Relaxed point defects in Ca3In2O6 (Pmc21)

Each is one defect in a periodic cell, named by the atoms that it adds and removes. Nearby atoms may have rearranged, and its site needn't be the most stable one. Unless it was free, the lattice is the bulk crystal's, which may come from another functional.

Zr in place of one In atom (Ca36In23O72Zr, charge +1), loosely relaxed in r2SCAN:
132
Lattice="9.6607 0 0 0 10.9157 0 0 0 16.5935" pbc="T T T"
Ca 0.002 1.153 0.004
Ca 3.221 1.174 0.031
Ca 6.442 1.173 0.032
O 4.831 2.714 0.847
O 1.551 2.744 0.868
O 8.113 2.744 0.869
O 0 8.129 0.987
O 3.216 8.118 0.995
O 6.446 8.116 0.996
Zr 0.001 4.182 1.472
In 3.243 4.172 1.466
In 6.418 4.171 1.467
In 1.61 9.537 1.559
In 4.832 9.533 1.559
In 8.051 9.537 1.559
O 1.532 5.533 1.982
O 8.132 5.532 1.98
O 4.831 5.583 2.002
O 0.001 0.027 2.337
O 3.218 0.03 2.33
O 6.444 0.031 2.331
Ca 1.616 1.662 3.137
Ca 4.831 1.677 3.131
Ca 8.047 1.662 3.138
Ca 3.226 6.875 3.224
Ca 6.432 6.877 3.226
Ca 0 6.913 3.258
O 3.213 3.243 3.411
O 6.451 3.243 3.411
O 0.001 3.263 3.388
O 4.83 8.656 3.547
O 1.613 8.661 3.551
O 8.046 8.661 3.551
In 0 9.874 4.548
In 3.223 9.864 4.547
In 6.438 9.865 4.547
O 1.613 5.806 4.821
O 4.832 5.807 4.838
O 8.05 5.806 4.82
O 1.61 0.37 5.018
O 4.83 0.369 5.011
O 8.052 0.371 5.018
In 0.001 4.389 5.205
In 3.226 4.38 5.192
In 6.438 4.38 5.192
O 1.609 3.228 6.165
O 4.833 3.223 6.172
O 8.056 3.228 6.166
O 0.001 8.731 6.278
O 3.221 8.739 6.288
O 6.441 8.739 6.287
Ca 0.001 1.443 6.579
Ca 3.223 1.437 6.567
Ca 6.441 1.437 6.567
Ca 1.615 7.2 6.688
Ca 4.831 7.202 6.693
Ca 8.047 7.2 6.688
O 0.001 5.785 7.693
O 3.22 5.788 7.703
O 6.443 5.788 7.703
O 1.613 0.432 7.96
O 4.833 0.433 7.96
O 8.052 0.432 7.961
Ca 1.612 4.212 8.291
Ca 4.831 4.213 8.291
Ca 8.05 4.212 8.291
Ca 0.001 9.722 8.307
Ca 3.223 9.724 8.314
Ca 6.441 9.724 8.314
O 1.612 8.178 9.12
O 4.831 8.179 9.13
O 8.051 8.179 9.12
O 0.001 2.774 9.264
O 3.221 2.775 9.268
O 6.441 2.776 9.269
In 0 6.737 9.734
In 3.22 6.738 9.747
In 6.441 6.738 9.747
In 1.612 1.378 9.847
In 4.831 1.376 9.85
In 8.05 1.377 9.848
O 1.608 5.345 10.281
O 4.83 5.344 10.283
O 8.053 5.345 10.281
O 0.001 10.901 10.628
O 3.221 10.897 10.629
O 6.439 10.897 10.629
Ca 4.831 9.246 11.405
Ca 1.615 9.256 11.394
Ca 8.047 9.257 11.393
Ca 0 4.047 11.486
Ca 3.221 4.051 11.488
Ca 6.44 4.05 11.487
O 0 7.709 11.687
O 3.217 7.694 11.711
O 6.445 7.694 11.712
O 1.611 2.267 11.845
O 4.83 2.268 11.847
O 8.048 2.268 11.845
In -0.001 1.055 12.825
In 3.221 1.059 12.831
In 6.439 1.059 12.831
O 1.604 5.121 13.146
O 4.831 5.116 13.15
O 8.059 5.121 13.146
O 1.611 10.549 13.304
O 8.049 10.549 13.304
O 4.83 10.551 13.308
In 0.002 6.565 13.42
In 3.222 6.548 13.458
In 6.442 6.548 13.458
O 1.604 7.678 14.48
O 4.832 7.682 14.482
O 8.061 7.678 14.48
O 0 2.171 14.588
O 3.218 2.164 14.601
O 6.443 2.164 14.602
Ca 0.002 9.476 14.832
Ca 3.223 9.48 14.836
Ca 6.441 9.481 14.835
Ca 1.616 3.703 14.966
Ca 4.831 3.704 14.986
Ca 8.046 3.702 14.965
O 0.001 5.044 16.134
O 3.209 5.089 16.063
O 6.453 5.089 16.064
O 1.616 10.465 16.258
O 4.832 10.47 16.264
O 8.047 10.465 16.258
Ca 1.615 6.711 16.589
Ca 4.831 6.696 16.592
Ca 8.047 6.711 16.588
